Relaxed structures from a DFT study of the B20 CoSi(001) / 7.8 N atoms per nm² / B20 CoSi(001) junction

They can include metastable forms and reference structures, such as a clean host or a free molecule. Learned potentials proposed many of the starting structures, and made any amorphous part.

The stack (Co80N6Si80), relaxed in r2SCAN under constraints:
166
Lattice="8.7648 0 0 0 8.7648 0 0 0 37" pbc="T T F"
Si 0.047 0.868 6.547
Si 4.429 0.868 6.547
Co 0.915 3.106 6.5
Co 5.297 3.106 6.5
Si 0.047 5.25 6.547
Si 4.429 5.25 6.547
Co 0.915 7.488 6.5
Co 5.297 7.488 6.5
Co 2.191 0.915 7.415
Co 6.574 0.915 7.415
Si 3.059 3.059 7.368
Si 7.441 3.059 7.368
Co 2.191 5.297 7.415
Co 6.574 5.297 7.415
Si 3.059 7.441 7.368
Si 7.441 7.441 7.368
Co 0 0 8.691
Co 4.382 0 8.691
Si 0.868 2.238 8.738
Si 5.25 2.238 8.738
Co 0 4.382 8.691
Co 4.382 4.382 8.691
Si 0.868 6.621 8.738
Si 5.25 6.621 8.738
Si 2.238 0.047 9.559
Si 6.621 0.047 9.559
Co 3.106 2.191 9.606
Co 7.488 2.191 9.606
Si 2.238 4.429 9.559
Si 6.621 4.429 9.559
Co 3.106 6.574 9.606
Co 7.488 6.574 9.606
Si 0.046 0.858 10.937
Si 4.429 0.861 10.933
Co 0.909 3.098 10.888
Co 5.294 3.096 10.888
Si 0.05 5.247 10.936
Si 4.431 5.248 10.928
Co 0.913 7.481 10.892
Co 5.299 7.484 10.888
Si 3.054 3.056 11.747
Si 7.438 3.05 11.748
Co 2.188 0.911 11.796
Co 6.575 0.905 11.799
Co 2.188 5.295 11.795
Co 6.575 5.291 11.79
Si 3.048 7.437 11.752
Si 7.443 7.43 11.758
Si 0.86 2.222 13.126
Si 5.241 2.217 13.122
Co 4.37 4.389 13.061
Co 8.743 4.378 13.074
Si 5.26 6.631 13.116
Co 8.745 8.744 13.083
Co 4.354 8.75 13.067
Si 0.869 6.613 13.162
Si 6.626 4.422 13.942
Si 2.234 0.067 13.972
Si 6.633 0.052 13.973
Co 3.109 2.176 13.959
Co 7.495 2.157 13.984
Si 2.232 4.442 13.95
Co 3.098 6.609 14.004
Co 7.492 6.562 14.018
Co 0.882 3.123 15.209
Co 5.311 3.103 15.197
Si 4.451 5.319 15.227
Co 5.339 7.52 15.208
Co 0.953 7.535 15.277
Si 4.382 0.836 15.423
Si 0 0.859 15.435
Si 0.026 5.264 15.421
Si 3.019 3.099 16.072
Si 7.475 3.143 16.12
Co 2.183 5.356 16.124
Co 2.183 0.914 16.232
Co 6.568 0.926 16.222
Co 6.561 5.298 16.165
Si 7.488 7.407 16.312
Si 3.174 7.52 16.314
Co 4.402 4.478 17.251
Co 0.114 2.022 17.484
Co 4.478 2.011 17.515
Si 0.778 8.66 17.778
N 5.771 0.683 17.939
N 6.094 4.918 17.939
N 1.524 5.228 17.939
N 3.88 7.191 17.99
N 8.318 7.42 17.969
Si 2.441 1.605 18.44
Si 3.096 5.612 18.647
Si 1.104 3.685 18.734
Si 7.263 1.167 18.825
Si 5.239 8.027 18.812
Si 5.625 3.365 18.857
Co 0.042 5.872 18.922
N 1.799 0.089 19.194
Si 6.668 5.548 19.485
Co 7.768 3.214 19.63
Co 3.397 3.332 19.577
Co 7.404 7.661 19.667
Co 3.154 7.585 19.782
Co 1.038 4.26 20.944
Co 1.048 8.7 20.947
Si 4.54 1.948 20.976
Si 0.209 2.019 21.038
Co 5.497 4.263 20.958
Si 4.518 6.344 21.038
Si 0.25 6.467 21.008
Co 5.399 8.612 21.018
Si 3.188 4.214 21.718
Si 7.567 8.61 21.741
Si 7.611 4.177 21.781
Si 3.178 8.599 21.838
Co 6.684 2.048 21.898
Co 2.333 2.063 21.91
Co 6.682 6.445 21.893
Co 2.298 6.424 21.969
Co 0.122 5.502 23.144
Co 0.137 1.115 23.151
Co 4.534 1.126 23.174
Si 1.015 3.378 23.186
Si 5.388 3.352 23.192
Co 4.527 5.477 23.165
Si 5.378 7.735 23.203
Si 0.989 7.752 23.202
Si 2.383 1.175 24.021
Si 6.765 1.163 24.012
Si 2.386 5.539 24.032
Si 6.766 5.545 24.015
Co 3.259 3.315 24.059
Co 7.646 3.308 24.063
Co 3.252 7.7 24.073
Co 7.629 7.692 24.066
Co 1.056 4.218 25.347
Co 5.439 4.218 25.347
Co 1.056 8.6 25.347
Co 5.439 8.6 25.347
Si 0.189 1.98 25.394
Si 4.571 1.98 25.394
Si 0.189 6.362 25.394
Si 4.571 6.362 25.394
Si 3.201 4.171 26.215
Si 7.583 4.171 26.215
Si 3.201 8.553 26.215
Si 7.583 8.553 26.215
Co 2.333 2.027 26.262
Co 6.715 2.027 26.262
Co 2.333 6.409 26.262
Co 6.715 6.409 26.262
Co 0.142 1.112 27.538
Co 4.524 1.112 27.538
Co 0.142 5.494 27.538
Co 4.524 5.494 27.538
Si 1.009 3.35 27.585
Si 5.392 3.35 27.585
Si 1.009 7.733 27.585
Si 5.392 7.733 27.585
Si 2.38 1.159 28.406
Si 6.762 1.159 28.406
Si 2.38 5.541 28.406
Si 6.762 5.541 28.406
Co 3.248 3.303 28.453
Co 7.63 3.303 28.453
Co 3.248 7.686 28.453
Co 7.63 7.686 28.453

The stack (Co80N6Si80), relaxed in r2SCAN under constraints:
166
Lattice="8.7648 0 0 0 8.7648 0 0 0 37" pbc="T T F"
Si 0.047 0.868 6.547
Si 4.429 0.868 6.547
Co 0.915 3.106 6.5
Co 5.297 3.106 6.5
Si 0.047 5.25 6.547
Si 4.429 5.25 6.547
Co 0.915 7.488 6.5
Co 5.297 7.488 6.5
Co 2.191 0.915 7.415
Co 6.574 0.915 7.415
Si 3.059 3.059 7.368
Si 7.441 3.059 7.368
Co 2.191 5.297 7.415
Co 6.574 5.297 7.415
Si 3.059 7.441 7.368
Si 7.441 7.441 7.368
Co 0 0 8.691
Co 4.382 0 8.691
Si 0.868 2.238 8.738
Si 5.25 2.238 8.738
Co 0 4.382 8.691
Co 4.382 4.382 8.691
Si 0.868 6.621 8.738
Si 5.25 6.621 8.738
Si 2.238 0.047 9.559
Si 6.621 0.047 9.559
Co 3.106 2.191 9.606
Co 7.488 2.191 9.606
Si 2.238 4.429 9.559
Si 6.621 4.429 9.559
Co 3.106 6.574 9.606
Co 7.488 6.574 9.606
Si 0.044 0.854 10.947
Si 4.423 0.853 10.93
Co 0.892 3.095 10.896
Co 5.298 3.103 10.875
Si 0.04 5.246 10.94
Si 4.436 5.26 10.909
Co 0.911 7.486 10.897
Co 5.304 7.49 10.897
Si 3.035 3.059 11.718
Co 2.187 0.895 11.81
Co 6.581 0.892 11.812
Si 7.445 3.054 11.762
Co 2.171 5.302 11.772
Co 6.578 5.305 11.791
Si 3.053 7.433 11.754
Si 7.456 7.435 11.769
Si 5.222 2.229 13.019
Co 4.323 4.412 13.015
Si 0.844 2.194 13.149
Co 0.008 4.379 13.116
Si 5.246 6.634 13.12
Co 0.019 8.735 13.118
Co 4.357 8.753 13.101
Si 0.899 6.624 13.181
Co 3.085 2.164 13.923
Si 2.21 4.399 13.893
Si 6.621 4.46 13.904
Si 6.674 0.021 13.981
Co 7.492 2.16 14.014
Co 3.091 6.526 13.977
Si 2.247 8.759 14.001
Co 7.531 6.572 14.055
Co 5.218 3.15 14.998
Si 4.543 0.909 15.276
Co 0.92 3.062 15.264
Si 4.411 5.284 15.312
Co 5.334 7.491 15.281
Si 0.184 5.302 15.401
Co 0.987 7.511 15.431
Si 0.028 0.844 15.532
Si 2.906 2.803 16.103
Si 7.077 3.01 16.107
Co 6.531 5.392 16.073
Co 6.644 0.79 16.226
Si 7.468 7.464 16.263
N 3.669 4.282 16.59
N 8.122 4.27 16.597
N 3.747 1.366 16.837
N 4.359 7.503 16.939
Co 1.765 0.923 16.999
Co 1.88 5.324 16.986
Si 2.61 7.409 16.962
N 6.351 2.266 17.492
N 5.841 5.327 17.928
Co 8.344 8.663 18.105
Si 4.814 2.231 18.293
Si 0.499 6.557 18.329
Co 3.998 0.155 18.352
Si 0.602 2.19 18.398
Co 4.031 4.309 18.443
Co 8.607 4.311 18.426
Si 4.776 6.628 18.379
Si 1.805 0.021 19.148
Si 6.288 0.019 19.134
Co 7.243 2.164 19.216
Si 1.939 4.382 19.219
Co 7.164 6.545 19.247
Si 6.425 4.336 19.272
Co 2.707 6.575 19.274
Co 2.737 2.153 19.384
Co 4.98 3.082 20.525
Co 0.538 7.476 20.508
Co 4.928 7.488 20.475
Si 8.454 0.826 20.562
Si 4.095 0.864 20.604
Co 0.563 3.075 20.567
Si 4.07 5.226 20.597
Si 8.49 5.238 20.583
Co 6.228 0.883 21.433
Si 2.705 3.039 21.447
Si 7.101 3.017 21.432
Co 6.228 5.286 21.435
Si 2.689 7.431 21.403
Si 7.076 7.428 21.377
Co 1.809 0.882 21.454
Co 1.842 5.277 21.47
Co 4.038 4.365 22.74
Co 8.417 4.367 22.735
Co 4.033 8.738 22.726
Co 8.411 8.738 22.723
Si 0.516 2.21 22.79
Si 4.905 2.215 22.774
Si 0.513 6.603 22.776
Si 4.896 6.599 22.768
Si 1.887 0.024 23.599
Si 6.269 0.023 23.591
Co 2.756 2.167 23.641
Co 7.133 2.166 23.639
Si 1.889 4.413 23.608
Si 6.272 4.413 23.595
Co 2.755 6.561 23.638
Co 7.131 6.559 23.627
Co 0.564 3.081 24.922
Co 4.946 3.081 24.922
Co 0.564 7.463 24.922
Co 4.946 7.463 24.922
Si 4.079 0.842 24.969
Si 8.461 0.842 24.969
Si 4.079 5.225 24.969
Si 8.461 5.225 24.969
Co 1.84 0.89 25.836
Co 6.223 0.89 25.836
Si 2.708 3.034 25.789
Si 7.09 3.034 25.789
Co 1.84 5.272 25.836
Co 6.223 5.272 25.836
Si 2.708 7.416 25.789
Si 7.09 7.416 25.789
Co 4.032 4.357 27.113
Co 8.414 4.357 27.113
Co 4.032 8.74 27.113
Co 8.414 8.74 27.113
Si 0.517 2.213 27.16
Si 4.899 2.213 27.16
Si 0.517 6.596 27.16
Si 4.899 6.596 27.16
Si 1.887 0.022 27.981
Si 6.27 0.022 27.981
Co 2.755 2.166 28.028
Co 7.137 2.166 28.028
Si 1.887 4.404 27.981
Si 6.27 4.404 27.981
Co 2.755 6.548 28.028
Co 7.137 6.548 28.028

The stack (Co84N6Si84, net moment 6.1 μB), relaxed in r2SCAN under constraints:
174
Lattice="8.7648 0 0 0 8.7648 0 0 0 37" pbc="T T F"
Si 0.047 0.868 6.547
Si 4.429 0.868 6.547
Co 0.915 3.106 6.5
Co 5.297 3.106 6.5
Si 0.047 5.25 6.547
Si 4.429 5.25 6.547
Co 0.915 7.488 6.5
Co 5.297 7.488 6.5
Co 2.191 0.915 7.415
Co 6.574 0.915 7.415
Si 3.059 3.059 7.368
Si 7.441 3.059 7.368
Co 2.191 5.297 7.415
Co 6.574 5.297 7.415
Si 3.059 7.441 7.368
Si 7.441 7.441 7.368
Co 0 0 8.691
Co 4.382 0 8.691
Si 0.868 2.238 8.738
Si 5.25 2.238 8.738
Co 0 4.382 8.691
Co 4.382 4.382 8.691
Si 0.868 6.621 8.738
Si 5.25 6.621 8.738
Si 2.238 0.047 9.559
Si 6.621 0.047 9.559
Co 3.106 2.191 9.606
Co 7.488 2.191 9.606
Si 2.238 4.429 9.559
Si 6.621 4.429 9.559
Co 3.106 6.574 9.606
Co 7.488 6.574 9.606
Si 0.047 0.876 10.943
Si 4.427 0.868 10.936
Co 0.903 3.111 10.903
Co 5.307 3.125 10.89
Si 4.432 5.26 10.931
Co 0.924 7.497 10.899
Co 5.297 7.485 10.895
Si 0.054 5.254 10.961
Co 6.569 0.932 11.804
Si 3.034 3.046 11.753
Si 7.442 3.068 11.774
Co 2.199 5.299 11.832
Co 6.574 5.304 11.84
Si 3.054 7.423 11.767
Si 7.433 7.441 11.751
Co 2.169 0.897 11.857
Co 4.354 4.355 13.024
Si 5.229 2.252 13.122
Co 8.724 4.389 13.123
Co 8.728 8.742 13.059
Co 4.341 8.752 13.067
Si 0.854 2.247 13.167
Si 0.9 6.601 13.172
Si 5.226 6.591 13.164
Si 6.604 0.088 13.928
Co 3.083 2.158 13.974
Co 7.465 2.22 14.009
Si 2.311 4.438 14.048
Si 6.586 4.497 14.034
Co 3.139 6.514 14.023
Co 7.526 6.572 14.035
Si 2.266 8.758 14.053
Co 5.258 3.152 15.211
Co 0.815 7.564 15.223
Co 5.323 7.552 15.19
Si 4.37 0.868 15.289
Co 0.978 3.161 15.263
Si 8.744 0.928 15.371
Si 0.204 5.341 15.51
Si 4.007 5.776 16.005
Co 6.492 1.006 16.148
Si 7.351 3.105 16.145
Si 7.461 7.705 16.114
Co 6.661 5.39 16.244
Co 2.022 0.925 16.287
N 4.04 4.052 16.547
Si 2.598 3.118 16.98
Si 1.864 7.533 17.156
Co 0.057 4.098 17.425
N 3.388 1.593 17.547
N 3.26 6.444 17.457
Si 4.83 0.501 17.713
Co 5.272 6.83 17.719
N 7.18 7.028 17.702
Si 5.362 4.266 17.754
Si 0.064 1.287 18.098
N 1.807 4.063 18.286
Co 6.961 2.669 18.409
N 1.043 6.745 18.538
Co 6.952 0.114 18.553
Si 8.246 5.958 18.62
Co 2.38 0.548 18.667
Si 2.439 5.637 18.826
Co 0.439 3.592 19.741
Si 5.551 5.946 19.83
Co 4.706 8.174 19.813
Si 5.621 1.542 19.925
Co 4.862 3.709 19.871
Co 0.409 8.113 19.87
Si 1.296 1.566 20.156
Si 7.008 3.779 20.557
Si 2.623 8.072 20.646
Si 2.653 3.759 20.695
Si 6.975 8.083 20.661
Co 7.848 1.501 20.764
Co 3.499 1.558 20.837
Co 3.49 5.854 20.787
Co 7.762 5.884 20.791
Si 0.463 4.631 21.953
Co 5.641 6.838 22.046
Si 0.384 0.182 22.095
Si 4.79 0.199 22.075
Co 1.262 2.49 22.112
Co 5.69 2.458 22.058
Si 4.829 4.586 22.084
Co 1.289 6.839 22.05
Co 6.922 0.264 22.947
Si 3.434 2.421 22.934
Si 7.802 2.422 22.913
Si 3.423 6.793 22.914
Si 7.803 6.785 22.9
Co 2.523 0.263 22.968
Co 2.547 4.669 22.966
Co 6.927 4.653 22.965
Co 4.755 3.735 24.247
Co 0.363 3.752 24.23
Co 0.369 8.106 24.231
Co 4.754 8.115 24.241
Si 1.226 1.598 24.3
Si 5.619 1.587 24.29
Si 1.226 5.964 24.294
Si 5.616 5.97 24.292
Si 2.602 3.784 25.1
Si 6.997 3.782 25.102
Si 2.611 8.16 25.103
Si 6.988 8.163 25.098
Co 3.471 1.543 25.155
Co 7.854 1.539 25.159
Co 3.473 5.923 25.161
Co 7.853 5.933 25.157
Co 1.284 2.462 26.444
Co 5.666 2.462 26.444
Co 1.284 6.844 26.444
Co 5.666 6.844 26.444
Si 0.416 0.223 26.491
Si 4.798 0.223 26.491
Si 0.416 4.606 26.491
Si 4.798 4.606 26.491
Si 3.428 2.414 27.312
Si 7.81 2.414 27.312
Si 3.428 6.797 27.312
Si 7.81 6.797 27.312
Co 2.56 0.27 27.359
Co 6.943 0.27 27.359
Co 2.56 4.653 27.359
Co 6.943 4.653 27.359
Co 0.369 3.738 28.635
Co 4.751 3.738 28.635
Co 0.369 8.12 28.635
Co 4.751 8.12 28.635
Si 1.237 1.594 28.682
Si 5.619 1.594 28.682
Si 1.237 5.976 28.682
Si 5.619 5.976 28.682
Co 3.475 1.547 29.55
Co 7.857 1.547 29.55
Si 2.607 3.785 29.503
Si 6.99 3.785 29.503
Co 3.475 5.929 29.55
Co 7.857 5.929 29.55
Si 2.607 8.168 29.503
Si 6.99 8.168 29.503

The stack (Co84N6Si84, net moment 15.7 μB), relaxed in r2SCAN under constraints:
174
Lattice="8.7648 0 0 0 8.7648 0 0 0 37" pbc="T T F"
Si 0.047 0.868 6.547
Si 4.429 0.868 6.547
Co 0.915 3.106 6.5
Co 5.297 3.106 6.5
Si 0.047 5.25 6.547
Si 4.429 5.25 6.547
Co 0.915 7.488 6.5
Co 5.297 7.488 6.5
Co 2.191 0.915 7.415
Co 6.574 0.915 7.415
Si 3.059 3.059 7.368
Si 7.441 3.059 7.368
Co 2.191 5.297 7.415
Co 6.574 5.297 7.415
Si 3.059 7.441 7.368
Si 7.441 7.441 7.368
Co 0 0 8.691
Co 4.382 0 8.691
Si 0.868 2.238 8.738
Si 5.25 2.238 8.738
Co 0 4.382 8.691
Co 4.382 4.382 8.691
Si 0.868 6.621 8.738
Si 5.25 6.621 8.738
Si 2.238 0.047 9.559
Si 6.621 0.047 9.559
Co 3.106 2.191 9.606
Co 7.488 2.191 9.606
Si 2.238 4.429 9.559
Si 6.621 4.429 9.559
Co 3.106 6.574 9.606
Co 7.488 6.574 9.606
Si 0.046 0.867 10.937
Si 4.438 0.872 10.924
Co 0.902 3.115 10.903
Co 5.309 3.123 10.888
Si 4.438 5.263 10.923
Co 0.918 7.486 10.899
Co 5.304 7.484 10.897
Si 0.05 5.259 10.951
Si 3.043 3.053 11.735
Co 2.184 0.898 11.832
Co 6.574 0.922 11.809
Si 7.435 3.071 11.762
Co 2.192 5.302 11.83
Co 6.581 5.318 11.843
Si 3.059 7.424 11.751
Si 7.436 7.446 11.758
Co 4.356 4.366 13.019
Si 0.858 2.253 13.124
Si 5.245 2.272 13.105
Co 8.712 4.394 13.125
Co 4.372 8.748 13.057
Co 8.744 8.742 13.074
Si 0.885 6.603 13.176
Si 5.234 6.6 13.173
Co 3.093 2.173 13.937
Si 6.624 0.071 13.963
Co 7.452 2.229 14.003
Si 2.3 4.43 14.018
Si 6.567 4.514 14.042
Co 3.138 6.505 14.023
Si 2.282 8.731 13.985
Co 7.497 6.594 14.085
Si 4.456 0.942 15.218
Si 0.098 0.969 15.234
Co 0.979 3.131 15.243
Co 5.254 3.159 15.24
Co 0.833 7.544 15.256
Co 5.272 7.553 15.26
Si 0.157 5.301 15.459
Si 3.901 5.711 16.005
Co 2.279 0.794 16.143
Si 7.331 3.095 16.105
Co 6.524 0.994 16.198
Si 7.487 7.695 16.233
Co 6.629 5.292 16.308
N 3.94 3.987 16.533
Si 2.518 3.03 16.988
Si 1.735 7.438 17.243
Co 0.136 0.466 17.364
Co 0.033 4 17.397
N 3.146 6.332 17.475
Si 4.669 0.326 17.623
N 3.344 1.551 17.564
N 7.04 6.751 17.635
Si 5.234 4.192 17.747
Co 5.157 6.717 17.71
Si 7.803 2.105 18.348
N 1.749 3.914 18.362
N 0.913 6.531 18.538
Co 6.691 0.203 18.599
Co 2.37 0.396 18.615
Si 8.111 5.787 18.649
Si 2.346 5.512 18.837
Co 0.198 3.555 19.753
Si 5.416 5.865 19.843
Co 0.277 7.972 19.782
Co 4.583 8.079 19.795
Si 1.017 1.443 19.854
Si 5.434 1.549 19.863
Co 4.719 3.653 19.858
Si 2.505 3.657 20.619
Si 6.822 3.716 20.642
Si 2.48 7.983 20.611
Si 6.829 8.015 20.641
Co 7.691 1.423 20.741
Co 3.321 1.462 20.784
Co 3.346 5.765 20.795
Co 7.606 5.814 20.789
Si 0.314 4.55 21.947
Si 0.258 0.094 22.016
Si 4.645 0.132 22.033
Co 1.121 2.375 21.961
Co 5.519 2.369 22.039
Co 1.148 6.757 22.033
Co 5.501 6.768 22.038
Si 4.671 4.506 22.089
Co 2.365 0.197 22.919
Co 6.778 0.181 22.92
Si 3.266 2.34 22.89
Si 7.657 2.334 22.875
Co 2.39 4.575 22.939
Si 3.268 6.709 22.898
Si 7.663 6.709 22.89
Co 6.786 4.572 22.951
Co 4.6 3.65 24.226
Co 0.222 3.653 24.18
Co 0.231 8.034 24.192
Co 4.602 8.038 24.199
Si 1.076 1.519 24.252
Si 5.467 1.509 24.26
Si 1.083 5.885 24.267
Si 5.467 5.887 24.271
Co 3.319 1.462 25.121
Co 7.71 1.458 25.119
Si 2.455 3.701 25.071
Si 6.853 3.697 25.078
Co 3.326 5.847 25.131
Co 7.711 5.852 25.128
Si 2.46 8.083 25.075
Si 6.843 8.084 25.068
Co 1.138 2.38 26.41
Co 5.52 2.38 26.41
Co 1.138 6.763 26.41
Co 5.52 6.763 26.41
Si 0.27 0.142 26.457
Si 4.653 0.142 26.457
Si 0.27 4.524 26.457
Si 4.653 4.524 26.457
Co 2.415 0.189 27.325
Co 6.797 0.189 27.325
Si 3.282 2.333 27.278
Si 7.664 2.333 27.278
Co 2.415 4.572 27.325
Co 6.797 4.572 27.325
Si 3.282 6.716 27.278
Si 7.664 6.716 27.278
Si 1.091 1.513 28.648
Si 5.473 1.513 28.648
Co 0.223 3.657 28.601
Co 4.606 3.657 28.601
Si 1.091 5.895 28.648
Si 5.473 5.895 28.648
Co 0.223 8.039 28.601
Co 4.606 8.039 28.601
Co 3.329 1.466 29.516
Co 7.712 1.466 29.516
Si 2.462 3.704 29.469
Si 6.844 3.704 29.469
Co 3.329 5.848 29.516
Co 7.712 5.848 29.516
Si 2.462 8.086 29.469
Si 6.844 8.086 29.469

The stack (Co85N6Si85, net moment 4.9 μB), relaxed in r2SCAN under constraints:
176
Lattice="8.7648 0 0 0 8.7648 0 0 0 37" pbc="T T F"
Si 0.047 0.868 6.547
Si 4.429 0.868 6.547
Co 0.915 3.106 6.5
Co 5.297 3.106 6.5
Si 0.047 5.25 6.547
Si 4.429 5.25 6.547
Co 0.915 7.488 6.5
Co 5.297 7.488 6.5
Co 2.191 0.915 7.415
Co 6.574 0.915 7.415
Si 3.059 3.059 7.368
Si 7.441 3.059 7.368
Co 2.191 5.297 7.415
Co 6.574 5.297 7.415
Si 3.059 7.441 7.368
Si 7.441 7.441 7.368
Co 0 0 8.691
Co 4.382 0 8.691
Si 0.868 2.238 8.738
Si 5.25 2.238 8.738
Co 0 4.382 8.691
Co 4.382 4.382 8.691
Si 0.868 6.621 8.738
Si 5.25 6.621 8.738
Si 2.238 0.047 9.559
Si 6.621 0.047 9.559
Co 3.106 2.191 9.606
Co 7.488 2.191 9.606
Si 2.238 4.429 9.559
Si 6.621 4.429 9.559
Co 3.106 6.574 9.606
Co 7.488 6.574 9.606
Si 0.049 0.876 10.95
Si 4.434 0.875 10.936
Co 0.911 3.108 10.899
Co 5.294 3.111 10.893
Si 4.432 5.248 10.944
Si 0.052 5.256 10.949
Co 0.912 7.493 10.896
Co 5.301 7.486 10.89
Co 2.187 0.922 11.81
Co 6.574 0.928 11.809
Si 3.052 3.059 11.764
Si 7.436 3.067 11.763
Co 2.195 5.296 11.808
Co 6.584 5.299 11.825
Si 3.049 7.434 11.752
Si 7.446 7.447 11.758
Co 8.746 0.005 13.09
Si 5.238 2.238 13.14
Co 4.378 4.366 13.103
Co 8.733 4.393 13.092
Si 5.246 6.622 13.093
Co 4.353 8.753 13.056
Si 0.866 2.247 13.172
Si 0.886 6.611 13.155
Si 2.233 0.051 13.951
Si 6.61 0.085 13.955
Co 3.096 2.171 13.968
Co 7.477 2.224 14.011
Si 2.241 4.415 13.971
Si 6.635 4.442 14.028
Co 3.105 6.538 14.041
Co 7.518 6.578 14.008
Co 5.314 7.49 15.181
Co 5.251 3.098 15.297
Co 0.875 3.25 15.28
Si 4.483 5.255 15.254
Co 0.917 7.543 15.274
Si 4.369 0.831 15.352
Si 8.74 0.888 15.365
Si 0.097 5.41 15.507
Si 7.387 7.534 16.125
Co 2.254 0.734 16.224
Co 6.468 0.978 16.186
Si 7.465 3.114 16.19
Co 6.565 5.335 16.2
Si 3.185 7.435 16.183
N 3.904 4.228 16.598
Si 2.286 3.756 17.035
Co 0.455 1.766 17.407
N 2.288 2.1 17.437
Si 0.706 8.289 17.45
Co 0.065 4.42 17.503
N 3.725 6.655 17.7
Co 5.861 2.988 17.845
Si 4.894 5.157 17.838
Co 5.644 7.373 17.815
N 7.614 7.645 17.919
Si 4.904 0.875 17.964
N 1.831 4.697 18.464
Co 7.134 0.702 18.683
Co 2.761 0.973 18.726
N 1.145 7.224 18.747
Si 7.865 2.862 18.795
Si 8.387 6.264 18.803
Si 2.575 6.25 18.975
Si 5.689 2.12 20.003
Co 0.547 4.185 19.954
Co 4.938 4.281 19.973
Si 5.746 6.457 19.978
Co 4.877 8.631 20.027
Si 1.391 2.077 20.111
Co 0.568 8.652 20.054
Si 2.773 4.295 20.818
Si 7.077 4.334 20.835
Si 2.773 8.599 20.839
Si 7.121 8.631 20.844
Co 7.968 2.024 20.943
Co 3.613 2.082 20.964
Co 3.628 6.39 20.956
Co 7.888 6.405 20.974
Si 0.604 5.157 22.133
Si 0.558 0.726 22.247
Si 4.93 0.737 22.23
Co 1.416 2.987 22.211
Co 5.8 2.983 22.192
Si 4.94 5.111 22.243
Co 1.427 7.357 22.221
Co 5.787 7.358 22.208
Co 2.683 0.806 23.115
Co 7.061 0.794 23.116
Si 7.94 2.941 23.067
Si 3.557 2.95 23.075
Co 2.683 5.197 23.123
Co 7.048 5.182 23.137
Si 3.558 7.324 23.073
Si 7.95 7.322 23.072
Si 1.365 2.126 24.446
Si 5.749 2.115 24.445
Co 0.501 4.271 24.371
Co 4.889 4.257 24.4
Si 1.359 6.501 24.448
Co 4.882 8.648 24.4
Co 0.502 8.653 24.401
Si 5.744 6.504 24.455
Co 3.604 2.076 25.315
Co 7.987 2.073 25.316
Si 2.736 4.314 25.256
Si 7.133 4.308 25.263
Co 3.605 6.457 25.32
Co 7.989 6.457 25.315
Si 2.74 8.696 25.257
Si 7.12 8.694 25.256
Si 0.549 0.754 26.648
Si 4.931 0.754 26.648
Co 1.416 2.992 26.6
Co 5.799 2.992 26.6
Si 0.549 5.136 26.648
Si 4.931 5.136 26.648
Co 1.416 7.374 26.6
Co 5.799 7.374 26.6
Co 2.693 0.801 27.515
Co 7.075 0.801 27.515
Si 3.56 2.945 27.468
Si 7.943 2.945 27.468
Co 2.693 5.183 27.515
Co 7.075 5.183 27.515
Si 3.56 7.327 27.468
Si 7.943 7.327 27.468
Si 1.369 2.124 28.839
Si 5.752 2.124 28.839
Co 0.502 4.268 28.792
Co 4.884 4.268 28.792
Si 1.369 6.507 28.839
Si 5.752 6.507 28.839
Co 0.502 8.651 28.792
Co 4.884 8.651 28.792
Co 3.607 2.077 29.706
Co 7.99 2.077 29.706
Si 2.74 4.316 29.659
Si 7.122 4.316 29.659
Co 3.607 6.46 29.706
Co 7.99 6.46 29.706
Si 2.74 8.698 29.659
Si 7.122 8.698 29.659

One of the parted halves (Co45N5Si44), relaxed in r2SCAN with the first 32 atoms held:
94
Lattice="8.7648 0 0 0 8.7648 0 0 0 37" pbc="T T F"
Co 1.284 2.462 26.444
Co 5.666 2.462 26.444
Co 1.284 6.844 26.444
Co 5.666 6.844 26.444
Si 0.416 0.223 26.491
Si 4.798 0.223 26.491
Si 0.416 4.606 26.491
Si 4.798 4.606 26.491
Si 3.428 2.414 27.312
Si 7.81 2.414 27.312
Si 3.428 6.797 27.312
Si 7.81 6.797 27.312
Co 2.56 0.27 27.359
Co 6.943 0.27 27.359
Co 2.56 4.653 27.359
Co 6.943 4.653 27.359
Co 0.369 3.738 28.635
Co 4.751 3.738 28.635
Co 0.369 8.12 28.635
Co 4.751 8.12 28.635
Si 1.237 1.594 28.682
Si 5.619 1.594 28.682
Si 1.237 5.976 28.682
Si 5.619 5.976 28.682
Co 3.475 1.547 29.55
Co 7.857 1.547 29.55
Si 2.607 3.785 29.503
Si 6.99 3.785 29.503
Co 3.475 5.929 29.55
Co 7.857 5.929 29.55
Si 2.607 8.168 29.503
Si 6.99 8.168 29.503
N 3.977 5.913 17.417
N 7.326 7.513 17.494
Co 5.683 6.906 17.844
Si 4.634 0.516 17.934
Co 5.726 2.47 17.878
Si 4.836 4.503 17.854
Si 8.677 6.842 18.268
N 1.53 7.374 18.269
Si 7.891 2.281 18.356
N 0.836 2.533 18.376
Co 6.921 0.229 18.519
Co 2.575 0.111 18.713
Si 3.045 6.57 18.697
Co 6.911 4.549 18.793
N 8.574 5.266 18.873
Si 1.284 1.619 19.795
Si 5.576 1.586 19.94
Co 0.294 3.802 19.86
Si 5.594 5.951 19.932
Co 4.71 8.078 19.909
Co 0.461 8.22 19.929
Co 4.733 3.707 19.95
Si 2.545 3.887 20.594
Si 7.036 8.13 20.649
Co 7.917 5.853 20.65
Co 7.853 1.508 20.791
Co 3.461 1.571 20.796
Si 6.952 3.696 20.813
Co 3.486 5.918 20.826
Si 2.621 8.145 20.831
Co 1.269 2.486 22.009
Co 5.709 6.853 22.045
Si 0.423 0.219 22.113
Si 4.786 0.205 22.099
Co 5.643 2.414 22.097
Si 4.801 4.594 22.111
Si 0.458 4.652 22.064
Co 1.281 6.836 22.115
Si 3.399 2.442 22.904
Si 7.824 2.403 22.917
Si 3.43 6.797 22.946
Si 7.84 6.787 22.887
Co 2.554 0.29 23.001
Co 6.934 0.264 22.978
Co 2.556 4.665 22.977
Co 6.945 4.657 22.97
Co 0.37 3.745 24.229
Si 1.233 1.611 24.292
Si 5.61 1.585 24.308
Co 4.747 3.738 24.261
Si 1.234 5.983 24.301
Si 5.623 5.976 24.293
Co 0.363 8.13 24.262
Co 4.753 8.116 24.263
Si 2.605 3.791 25.117
Si 6.992 3.787 25.112
Si 2.607 8.175 25.125
Si 6.992 8.166 25.113
Co 3.471 1.558 25.166
Co 7.857 1.553 25.159
Co 3.476 5.932 25.168
Co 7.857 5.928 25.16
